Relaxed structures: amorphous Al0.9Ho0.1O1.29N0.14 on GaN

The learned potential PET-MAD made the insulator by melting and quenching. DFT then relaxed each cell, the stacks only partly.

A periodic stack with two interfaces, and hydrogen caps where the channel is cut (Al47Ga120H18Ho5N128O75), relaxed in r2SCAN:
393
Lattice="9.5674 5.5237 0 -9.5674 5.5237 0 0 0 45.6909" pbc="T T T"
Ga 1.571 2.735 0.045
Ga 0.017 5.514 0.03
Ga 6.385 5.497 0.013
Ga -1.628 8.243 0.016
Ga -1.585 2.741 0.11
Ga -3.229 5.525 0.099
Ga 3.192 5.53 0.087
N -6.375 7.321 0.545
N -1.594 4.607 0.619
N 4.779 4.587 0.642
N 6.354 7.348 0.643
N 3.152 7.39 0.585
N -1.581 10.11 0.586
N 1.558 10.099 0.63
N 0.002 1.829 0.701
N -4.813 4.55 0.662
N 1.605 4.587 0.672
N -0.023 7.336 0.669
N -3.214 7.357 0.71
Ga 0.003 1.83 2.614
Ga -4.794 4.59 2.594
Ga -1.592 4.607 2.597
Ga 1.594 4.601 2.613
Ga 4.788 4.598 2.594
Ga -6.372 7.356 2.557
Ga -3.191 7.37 2.619
Ga 0 7.367 2.599
Ga 3.183 7.383 2.564
Ga 6.366 7.363 2.591
Ga -1.584 10.128 2.557
Ga 1.585 10.124 2.567
N 0 0 3.237
N -4.784 2.762 3.237
N -1.595 2.762 3.237
N 1.595 2.762 3.237
N 4.784 2.762 3.237
N -6.378 5.524 3.237
N -3.189 5.524 3.237
N 0 5.524 3.237
N 3.189 5.524 3.237
N 6.378 5.524 3.237
N -1.595 8.286 3.237
N 1.595 8.286 3.237
Ga 0 0 5.194
Ga -4.784 2.762 5.194
Ga -1.595 2.762 5.194
Ga 1.595 2.762 5.194
Ga 4.784 2.762 5.194
Ga -6.378 5.524 5.194
Ga -3.189 5.524 5.194
Ga 0 5.524 5.194
Ga 3.189 5.524 5.194
Ga 6.378 5.524 5.194
Ga -1.595 8.286 5.194
Ga 1.595 8.286 5.194
N -3.189 1.841 5.835
N 0 1.841 5.835
N 3.189 1.841 5.835
N -7.973 4.603 5.835
N -4.784 4.603 5.835
N -1.595 4.603 5.835
N 1.595 4.603 5.835
N 4.784 4.603 5.835
N 7.973 4.603 5.835
N -3.189 7.365 5.835
N 0 7.365 5.835
N 3.189 7.365 5.835
Ga -3.189 1.841 7.792
Ga 0 1.841 7.792
Ga 3.189 1.841 7.792
Ga -7.973 4.603 7.792
Ga -4.784 4.603 7.792
Ga -1.595 4.603 7.792
Ga 1.595 4.603 7.792
Ga 4.784 4.603 7.792
Ga 7.973 4.603 7.792
Ga -3.189 7.365 7.792
Ga 0 7.365 7.792
Ga 3.189 7.365 7.792
N 0 0 8.432
N -4.784 2.762 8.432
N -1.595 2.762 8.432
N 1.595 2.762 8.432
N 4.784 2.762 8.432
N -6.378 5.524 8.432
N -3.189 5.524 8.432
N 0 5.524 8.432
N 3.189 5.524 8.432
N 6.378 5.524 8.432
N -1.595 8.286 8.432
N 1.595 8.286 8.432
Ga 0 0 10.389
Ga -4.784 2.762 10.389
Ga -1.595 2.762 10.389
Ga 1.595 2.762 10.389
Ga 4.784 2.762 10.389
Ga -6.378 5.524 10.389
Ga -3.189 5.524 10.389
Ga 0 5.524 10.389
Ga 3.189 5.524 10.389
Ga 6.378 5.524 10.389
Ga -1.595 8.286 10.389
Ga 1.595 8.286 10.389
N -3.189 1.841 11.029
N 0 1.841 11.029
N 3.189 1.841 11.029
N -7.973 4.603 11.029
N -4.784 4.603 11.029
N -1.595 4.603 11.029
N 1.595 4.603 11.029
N 4.784 4.603 11.029
N 7.973 4.603 11.029
N -3.189 7.365 11.029
N 0 7.365 11.029
N 3.189 7.365 11.029
H -3.189 1.841 12.049
H 0 1.841 12.049
H 3.189 1.841 12.049
H -7.973 4.603 12.049
H -1.595 4.603 12.049
H 4.784 4.603 12.049
H -3.189 7.365 12.049
H 0 7.365 12.049
H 3.189 7.365 12.049
H -3.189 1.841 16.009
H 0 1.841 16.009
H 3.189 1.841 16.009
H -7.973 4.603 16.009
H -1.595 4.603 16.009
H 4.784 4.603 16.009
H -3.189 7.365 16.009
H 0 7.365 16.009
H 3.189 7.365 16.009
N -3.189 1.841 17.029
N 0 1.841 17.029
N 3.189 1.841 17.029
N -7.973 4.603 17.029
N -4.784 4.603 17.029
N -1.595 4.603 17.029
N 1.595 4.603 17.029
N 4.784 4.603 17.029
N 7.973 4.603 17.029
N -3.189 7.365 17.029
N 0 7.365 17.029
N 3.189 7.365 17.029
Ga 0 0 17.669
Ga -4.784 2.762 17.669
Ga -1.595 2.762 17.669
Ga 1.595 2.762 17.669
Ga 4.784 2.762 17.669
Ga -6.378 5.524 17.669
Ga -3.189 5.524 17.669
Ga 0 5.524 17.669
Ga 3.189 5.524 17.669
Ga 6.378 5.524 17.669
Ga -1.595 8.286 17.669
Ga 1.595 8.286 17.669
N 0 0 19.626
N -4.784 2.762 19.626
N -1.595 2.762 19.626
N 1.595 2.762 19.626
N 4.784 2.762 19.626
N -6.378 5.524 19.626
N -3.189 5.524 19.626
N 0 5.524 19.626
N 3.189 5.524 19.626
N 6.378 5.524 19.626
N -1.595 8.286 19.626
N 1.595 8.286 19.626
Ga -3.189 1.841 20.266
Ga 0 1.841 20.266
Ga 3.189 1.841 20.266
Ga -7.973 4.603 20.266
Ga -4.784 4.603 20.266
Ga -1.595 4.603 20.266
Ga 1.595 4.603 20.266
Ga 4.784 4.603 20.266
Ga 7.973 4.603 20.266
Ga -3.189 7.365 20.266
Ga 0 7.365 20.266
Ga 3.189 7.365 20.266
N -3.189 1.841 22.223
N 0 1.841 22.223
N 3.189 1.841 22.223
N -7.973 4.603 22.223
N -4.784 4.603 22.223
N -1.595 4.603 22.223
N 1.595 4.603 22.223
N 4.784 4.603 22.223
N 7.973 4.603 22.223
N -3.189 7.365 22.223
N 0 7.365 22.223
N 3.189 7.365 22.223
Ga 0 0 22.863
Ga -4.784 2.762 22.863
Ga -1.595 2.762 22.863
Ga 1.595 2.762 22.863
Ga 4.784 2.762 22.863
Ga -6.378 5.524 22.863
Ga -3.189 5.524 22.863
Ga 0 5.524 22.863
Ga 3.189 5.524 22.863
Ga 6.378 5.524 22.863
Ga -1.595 8.286 22.863
Ga 1.595 8.286 22.863
N 0 0 24.82
N -4.784 2.762 24.82
N -1.595 2.762 24.82
N 1.595 2.762 24.82
N 4.784 2.762 24.82
N -6.378 5.524 24.82
N -3.189 5.524 24.82
N 0 5.524 24.82
N 3.189 5.524 24.82
N 6.378 5.524 24.82
N -1.595 8.286 24.82
N 1.595 8.286 24.82
Ga -3.178 1.863 25.414
Ga 4.765 4.598 25.419
Ga 3.182 1.84 25.491
Ga 0.006 1.851 25.468
Ga -7.962 4.609 25.473
Ga -4.784 4.622 25.486
Ga -1.586 4.612 25.472
Ga 1.583 4.6 25.465
Ga -3.185 7.366 25.474
Ga -0.004 7.352 25.49
Ga 3.182 7.379 25.5
Ga -1.57 10.107 25.453
N -3.137 1.852 27.369
N 0.019 1.87 27.395
N 3.2 1.864 27.448
N -4.761 4.65 27.446
N -1.573 4.621 27.395
N 1.598 4.617 27.384
N 4.781 4.637 27.383
N -7.949 4.655 27.401
N -0.02 7.34 27.427
N -3.184 7.394 27.418
N 3.188 7.431 27.491
N -1.573 10.098 27.47
Ga 6.395 5.536 27.724
Ga -4.729 2.8 28.037
Ga -1.548 2.788 28.047
Ga 4.803 2.779 28.022
Ga 3.165 5.56 28.029
Ga 0.021 0.036 28.052
Ga 1.593 2.807 28.111
Ga -6.353 5.54 28.125
Ga 0.022 5.506 28.131
Ga -3.141 5.564 28.078
Ga 1.52 8.37 28.103
Ga -1.578 8.233 28.158
O -4.107 2.877 29.746
O 3.06 5.397 29.838
O 0.964 8.499 29.816
O 0.063 0.213 29.86
O -1.42 3.047 29.879
O 4.786 3.093 29.867
O -2.854 5.582 29.889
O 0.15 5.381 30
O -6.526 5.679 29.991
O -1.868 8.125 30.003
N 1.612 2.821 30.054
Al 1.495 1.013 30.502
Al 3.214 3.776 30.549
Al -2.762 3.987 30.644
Al -0.006 3.668 30.816
Ho 1.709 6.86 31.049
Al -3.375 8.579 30.966
Al -1.569 6.535 31.268
Al 4.769 7.907 31.304
O 3.167 8.62 31.354
Ho -0.36 9.544 31.432
O 6.928 4.418 31.74
Al -6.438 4.816 31.673
O -1.514 4.803 31.866
O -3.701 3.533 32.034
O -7.968 5.669 32.034
O 4.813 6.394 32.053
O -3.105 7.247 32.091
O 3.551 3.745 32.179
N -0.188 7.339 32.278
O -0.08 2.836 32.43
O -5.47 5.156 33.065
O 2.221 6.363 33.085
O 8.874 5.17 33.291
Al -1.071 3.99 33.396
Al 7.17 4.9 33.424
Al 3.934 6.455 33.536
Al -4.072 4.125 33.656
Al -3.408 7.436 33.825
Ho 0.757 1.122 33.9
Al 3.322 3.592 33.856
Al 0.648 6.685 33.863
O -5.105 7.817 34.199
O -2.443 3.287 34.303
O 1.768 3.069 34.389
N 4.445 8.114 34.447
O -0.057 5.009 34.474
O -3.611 5.758 34.464
O -2.696 8.951 34.454
O 3.819 5.089 34.702
O 6.5 5.926 34.661
Al -5.455 6.158 34.684
O -7.154 5.764 34.922
Al -3.437 2.044 35.171
O 1.222 7.732 35.171
Al 2.893 8.22 35.485
Al 0.791 3.781 35.69
Al 6.635 4.326 36.059
O 0.591 1.856 36.31
Al 3.576 5.36 36.484
O -5.21 6.444 36.574
O 2.062 4.474 36.701
O 2.606 9.342 36.84
O -3.546 2.209 36.897
O 3.119 7.023 36.87
O 5.222 4.993 36.981
O 7.76 5.432 36.977
Ho -7.268 5.926 37.033
O -2.736 8.302 37.036
O -0.44 3.961 37.212
O -2.403 5.944 37.492
Al -3.849 6.994 37.505
Al 1.445 7.937 37.579
O -0.165 8.861 37.706
Al -1.223 7.381 37.753
Al -0.046 2.254 37.915
Al 6.348 6.228 37.893
O 0.366 6.461 37.856
Al -1.925 4.427 38.177
Al 1.145 4.838 38.217
Ho -5.159 3.047 38.377
Al -0.922 10.324 38.391
O -1.499 1.996 38.806
O -8.92 5.73 38.772
O 1.199 3.063 38.921
O -3.253 3.868 39.196
O -6.089 5.219 39.196
O 2.504 5.379 39.162
O 5.166 6.709 39.188
O -4.326 7.493 39.234
O 2.162 8.349 39.18
N 7.121 4.798 39.506
O -1.669 7.472 39.522
O -0.936 4.651 39.783
Al -2.967 8.61 39.933
Al -7.683 5.379 40.011
Al -1.832 2.966 40.292
Al -5.305 6.418 40.277
Al 6.151 6.058 40.516
Al 1.489 2.879 40.639
Al -1.028 6.235 40.573
Al 3.242 5.48 40.66
O -7.026 6.952 40.725
Al 1.714 8.067 40.8
O 0.33 7.16 41.344
N -2.724 1.92 41.437
O 1.624 9.784 41.387
O -0.016 2.527 41.454
O 2.966 7.104 41.523
O 2.116 4.305 41.559
N 4.806 5.336 41.651
O -3.258 8.441 41.685
O -4.588 5.793 41.758
O -1.76 6.173 42.135
Al 5.627 4.17 42.775
Al 4.072 6.689 42.813
Al -3.194 6.99 42.864
Al -0.336 7.112 43.04
Al 0.005 1.965 43.123
Al -4.811 4.612 43.105
Al -2.941 1.837 43.16
Al 1.699 4.642 43.234
Al 1.455 10.056 43.161
N -4.614 2.682 43.621
N 0.327 0.282 43.725
O -6.444 4.892 43.823
O 6.281 5.602 43.825
O -4.417 8.346 43.842
O 1.033 8.396 43.781
O 1.294 3.049 43.903
O 3.118 5.551 43.895
O 0.372 5.663 43.86
O -1.721 7.814 43.929
O -1.515 2.499 43.965
O -3.636 5.595 44.012
Ga 0.004 0.028 45.548
Ga 1.505 8.273 45.633
Ga 4.774 8.267 45.584
Ga -6.408 5.44 45.666
Ga -4.758 8.265 45.65

A periodic stack with two interfaces, and hydrogen caps where the channel is cut (Al47Ga120H18Ho5N128O75), relaxed in r2SCAN:
393
Lattice="9.5674 5.5237 0 -9.5674 5.5237 0 0 0 45.3503" pbc="T T T"
Ga 1.617 2.795 0.011
Ga -3.212 5.519 0.031
Ga 3.196 5.507 0.008
Ga -1.537 2.815 0.061
Ga -0.024 5.564 0.105
Ga 6.363 5.589 0.075
Ga -1.621 8.317 0.075
Ga 1.569 8.303 0.089
N -3.192 1.926 0.62
N -8.026 4.634 0.628
N -4.793 4.594 0.634
N 1.586 4.641 0.644
N 4.801 4.579 0.63
N 7.961 4.65 0.627
N -6.355 7.344 0.568
N -3.204 7.369 0.621
N 3.172 7.355 0.647
N 0.035 1.873 0.681
N -1.616 4.648 0.701
N -0.027 7.409 0.703
Ga -6.367 7.358 2.542
Ga 0.009 1.844 2.608
Ga -3.194 1.863 2.585
Ga -7.979 4.617 2.581
Ga -4.787 4.598 2.58
Ga -1.603 4.609 2.625
Ga 1.597 4.607 2.602
Ga 4.786 4.588 2.58
Ga 7.977 4.614 2.594
Ga -3.201 7.366 2.582
Ga -0.003 7.373 2.631
Ga 3.191 7.361 2.595
N 0 0 3.237
N -4.784 2.762 3.237
N -1.595 2.762 3.237
N 1.595 2.762 3.237
N 4.784 2.762 3.237
N -6.378 5.524 3.237
N -3.189 5.524 3.237
N 0 5.524 3.237
N 3.189 5.524 3.237
N 6.378 5.524 3.237
N -1.595 8.286 3.237
N 1.595 8.286 3.237
Ga 0 0 5.194
Ga -4.784 2.762 5.194
Ga -1.595 2.762 5.194
Ga 1.595 2.762 5.194
Ga 4.784 2.762 5.194
Ga -6.378 5.524 5.194
Ga -3.189 5.524 5.194
Ga 0 5.524 5.194
Ga 3.189 5.524 5.194
Ga 6.378 5.524 5.194
Ga -1.595 8.286 5.194
Ga 1.595 8.286 5.194
N -3.189 1.841 5.834
N 0 1.841 5.834
N 3.189 1.841 5.834
N -7.973 4.603 5.834
N -4.784 4.603 5.834
N -1.595 4.603 5.834
N 1.595 4.603 5.834
N 4.784 4.603 5.834
N 7.973 4.603 5.834
N -3.189 7.365 5.834
N 0 7.365 5.834
N 3.189 7.365 5.834
Ga -3.189 1.841 7.792
Ga 0 1.841 7.792
Ga 3.189 1.841 7.792
Ga -7.973 4.603 7.792
Ga -4.784 4.603 7.792
Ga -1.595 4.603 7.792
Ga 1.595 4.603 7.792
Ga 4.784 4.603 7.792
Ga 7.973 4.603 7.792
Ga -3.189 7.365 7.792
Ga 0 7.365 7.792
Ga 3.189 7.365 7.792
N 0 0 8.432
N -4.784 2.762 8.432
N -1.595 2.762 8.432
N 1.595 2.762 8.432
N 4.784 2.762 8.432
N -6.378 5.524 8.432
N -3.189 5.524 8.432
N 0 5.524 8.432
N 3.189 5.524 8.432
N 6.378 5.524 8.432
N -1.595 8.286 8.432
N 1.595 8.286 8.432
Ga 0 0 10.389
Ga -4.784 2.762 10.389
Ga -1.595 2.762 10.389
Ga 1.595 2.762 10.389
Ga 4.784 2.762 10.389
Ga -6.378 5.524 10.389
Ga -3.189 5.524 10.389
Ga 0 5.524 10.389
Ga 3.189 5.524 10.389
Ga 6.378 5.524 10.389
Ga -1.595 8.286 10.389
Ga 1.595 8.286 10.389
N -3.189 1.841 11.029
N 0 1.841 11.029
N 3.189 1.841 11.029
N -7.973 4.603 11.029
N -4.784 4.603 11.029
N -1.595 4.603 11.029
N 1.595 4.603 11.029
N 4.784 4.603 11.029
N 7.973 4.603 11.029
N -3.189 7.365 11.029
N 0 7.365 11.029
N 3.189 7.365 11.029
H -3.189 1.841 12.049
H 0 1.841 12.049
H 3.189 1.841 12.049
H -7.973 4.603 12.049
H -1.595 4.603 12.049
H 4.784 4.603 12.049
H -3.189 7.365 12.049
H 0 7.365 12.049
H 3.189 7.365 12.049
H -3.189 1.841 16.009
H 0 1.841 16.009
H 3.189 1.841 16.009
H -7.973 4.603 16.009
H -1.595 4.603 16.009
H 4.784 4.603 16.009
H -3.189 7.365 16.009
H 0 7.365 16.009
H 3.189 7.365 16.009
N -3.189 1.841 17.029
N 0 1.841 17.029
N 3.189 1.841 17.029
N -7.973 4.603 17.029
N -4.784 4.603 17.029
N -1.595 4.603 17.029
N 1.595 4.603 17.029
N 4.784 4.603 17.029
N 7.973 4.603 17.029
N -3.189 7.365 17.029
N 0 7.365 17.029
N 3.189 7.365 17.029
Ga 0 0 17.669
Ga -4.784 2.762 17.669
Ga -1.595 2.762 17.669
Ga 1.595 2.762 17.669
Ga 4.784 2.762 17.669
Ga -6.378 5.524 17.669
Ga -3.189 5.524 17.669
Ga 0 5.524 17.669
Ga 3.189 5.524 17.669
Ga 6.378 5.524 17.669
Ga -1.595 8.286 17.669
Ga 1.595 8.286 17.669
N 0 0 19.626
N -4.784 2.762 19.626
N -1.595 2.762 19.626
N 1.595 2.762 19.626
N 4.784 2.762 19.626
N -6.378 5.524 19.626
N -3.189 5.524 19.626
N 0 5.524 19.626
N 3.189 5.524 19.626
N 6.378 5.524 19.626
N -1.595 8.286 19.626
N 1.595 8.286 19.626
Ga -3.189 1.841 20.266
Ga 0 1.841 20.266
Ga 3.189 1.841 20.266
Ga -7.973 4.603 20.266
Ga -4.784 4.603 20.266
Ga -1.595 4.603 20.266
Ga 1.595 4.603 20.266
Ga 4.784 4.603 20.266
Ga 7.973 4.603 20.266
Ga -3.189 7.365 20.266
Ga 0 7.365 20.266
Ga 3.189 7.365 20.266
N -3.189 1.841 22.223
N 0 1.841 22.223
N 3.189 1.841 22.223
N -7.973 4.603 22.223
N -4.784 4.603 22.223
N -1.595 4.603 22.223
N 1.595 4.603 22.223
N 4.784 4.603 22.223
N 7.973 4.603 22.223
N -3.189 7.365 22.223
N 0 7.365 22.223
N 3.189 7.365 22.223
Ga 0 0 22.863
Ga -4.784 2.762 22.863
Ga -1.595 2.762 22.863
Ga 1.595 2.762 22.863
Ga 4.784 2.762 22.863
Ga -6.378 5.524 22.863
Ga -3.189 5.524 22.863
Ga 0 5.524 22.863
Ga 3.189 5.524 22.863
Ga 6.378 5.524 22.863
Ga -1.595 8.286 22.863
Ga 1.595 8.286 22.863
N 0 0 24.82
N -4.784 2.762 24.82
N -1.595 2.762 24.82
N 1.595 2.762 24.82
N 4.784 2.762 24.82
N -6.378 5.524 24.82
N -3.189 5.524 24.82
N 0 5.524 24.82
N 3.189 5.524 24.82
N 6.378 5.524 24.82
N -1.595 8.286 24.82
N 1.595 8.286 24.82
Ga 0.007 7.365 25.431
Ga 3.198 7.357 25.444
Ga -1.582 10.124 25.44
Ga -0.004 1.845 25.458
Ga -4.785 4.609 25.467
Ga -1.612 4.601 25.468
Ga 1.589 4.609 25.488
Ga 4.786 4.6 25.464
Ga -6.384 7.359 25.507
Ga -3.178 7.365 25.501
Ga 6.372 7.356 25.46
Ga 1.6 10.121 25.485
N 0.06 7.329 27.337
N -0.021 1.859 27.392
N -4.803 4.6 27.391
N -1.665 4.572 27.405
N 4.794 4.574 27.418
N 3.243 7.3 27.37
N 6.351 7.296 27.413
N -1.527 10.114 27.357
N 3.156 1.824 27.512
N 1.568 4.619 27.496
N -3.134 7.384 27.465
N 1.619 10.08 27.453
Ga -1.659 2.739 28.02
Ga -4.783 2.765 28.015
Ga 6.441 5.439 27.994
Ga -9.53 5.54 28.047
Ga -0.113 5.522 28.012
Ga 1.661 8.208 28.017
Ga -1.474 8.277 28.035
Ga 1.526 2.767 28.098
Ga -6.364 5.473 28.123
Ga 3.214 5.486 28.052
Ga -4.761 8.259 28.09
Ga -3.242 5.523 28.175
O -0.71 5.995 29.73
O -0.677 8.581 29.734
O 6.707 4.88 29.804
O 1.948 7.621 29.781
N 0.043 0.248 29.939
O -1.831 2.58 29.852
O 4.716 2.963 29.907
O 4.635 8.358 29.855
O 1.113 3.01 29.961
O -6.447 5.288 30.022
N -3.575 5.587 29.994
O 3.419 5.259 30.054
Al 0.391 7.217 30.525
Al -1.231 10.075 30.488
Al -0.31 1.944 30.746
Al 5.193 4.68 30.814
Al 3.572 7.146 30.75
Al 2.065 4.213 30.921
Al -7.934 5.488 30.922
Al -2.014 5.726 30.944
Al -4.869 4.716 30.997
Al -3.206 2.371 31.194
Al -4.246 7.434 31.224
O 5.267 6.432 31.341
O 1.107 5.546 31.358
O -2.463 7.371 31.54
O 0.964 1.269 32.054
O -1.544 2.015 32.12
O -4.97 6.161 32.22
O 0.121 7.609 32.223
O 1.48 9.8 32.167
N -4.071 3.624 32.254
N 5.36 3.573 32.309
O 2.986 7.46 32.342
O -1.322 10.079 32.286
O 2.522 3.463 32.436
N -1.405 4.985 32.617
Al 0.169 5.904 32.804
Al -2.45 8.684 32.751
Al 0.231 10.668 33.107
Al 1.613 8.184 33.167
Al -1.345 3.256 33.345
Al 3.981 3.935 33.499
Al 1.744 2.158 33.565
Ho -3.424 5.287 33.712
Ho 4.559 7.503 33.966
O 1.111 6.398 34.172
O -2.224 7.839 34.238
O 0.212 2.945 34.255
O 4.276 5.42 34.294
O -8.234 6.023 34.325
O -2.717 3.219 34.437
O 0.227 9.285 34.406
O 3.207 2.691 34.635
O 2.722 8.81 34.577
Al -7.869 4.543 35.185
Al -0.964 8.281 35.305
Al 1.075 5.998 35.856
Al 0.058 2.901 36.079
Al -3.024 3.252 36.199
O 4.936 8.067 36.18
Al 3.75 2.453 36.304
O -0.343 7.003 36.337
O 0.102 4.635 36.487
N -2.93 5.096 36.472
O -6.042 6.216 36.621
O 2.609 6.265 36.575
O -4.076 7.757 36.618
O -1.556 2.402 36.657
O -1.419 9.297 36.662
O 1.412 10.05 36.916
Al -1.292 5.643 37.129
N 0.914 1.929 37.302
Al -4.384 5.843 37.333
Al -3.09 9.053 37.265
O 5.61 5.018 37.368
Al 3.858 5.269 37.367
O 3.216 3.636 37.506
Al -7.55 6.099 37.588
Ho 3.288 8.18 37.56
Al -0.145 9.638 37.931
Al -0.875 1.747 38.226
O -5.21 4.31 38.38
O 8.747 5.526 38.673
O 3.916 6.334 38.811
O 0.932 8.542 38.831
O -1.282 6.173 38.911
O -3.973 6.354 38.988
O -2.627 8.805 38.959
O -2.513 1.938 39.116
O -7.128 6.312 39.235
Ho 1.754 3.091 39.319
O -0.401 3.191 39.295
Ho 6.341 5.544 39.501
Al -2.619 7.212 39.614
O 1.508 5.445 39.718
Al -4.506 4.896 39.867
Al -0.116 5.713 40.196
Al -1.873 3.086 40.358
Al 3.187 5.872 40.412
Al 1.301 8.319 40.486
O -3.314 4.04 40.744
Al -7.225 5.893 40.907
O 3.161 4.059 40.995
O -5.429 5.718 41.209
O 4.902 6.027 41.163
O -0.04 7.326 41.188
O 2.708 7.502 41.228
O -0.881 4.6 41.322
O 1.387 1.753 41.361
O -2.995 7.197 41.373
O 1.79 9.794 41.356
O 7.243 4.533 41.537
O -1.381 1.825 41.616
Al -4.307 6.356 42.412
Al -2.945 8.663 42.388
Al 7.759 5.898 42.493
Al 0.203 2.134 42.624
Al 3.243 3.591 42.663
Al 2.842 8.904 42.65
Al 4.728 6.37 42.817
Al -1.534 4.747 42.902
Al -0.099 7.484 42.936
N -4.676 8.134 43.218
O -0.313 0.52 43.509
O 1.731 2.945 43.518
O -6.311 4.939 43.529
O 3.502 5.226 43.522
O -3.138 5.407 43.473
O 4.304 7.978 43.455
O -1.556 8.361 43.534
O -0.352 5.891 43.645
O 6.314 5.931 43.586
O 1.387 8.205 43.581
O -1.02 3.236 43.68
Ga -4.764 8.262 45.182
Ga -0.022 0.066 45.309
Ga -6.403 5.471 45.253
Ga 4.731 8.311 45.278
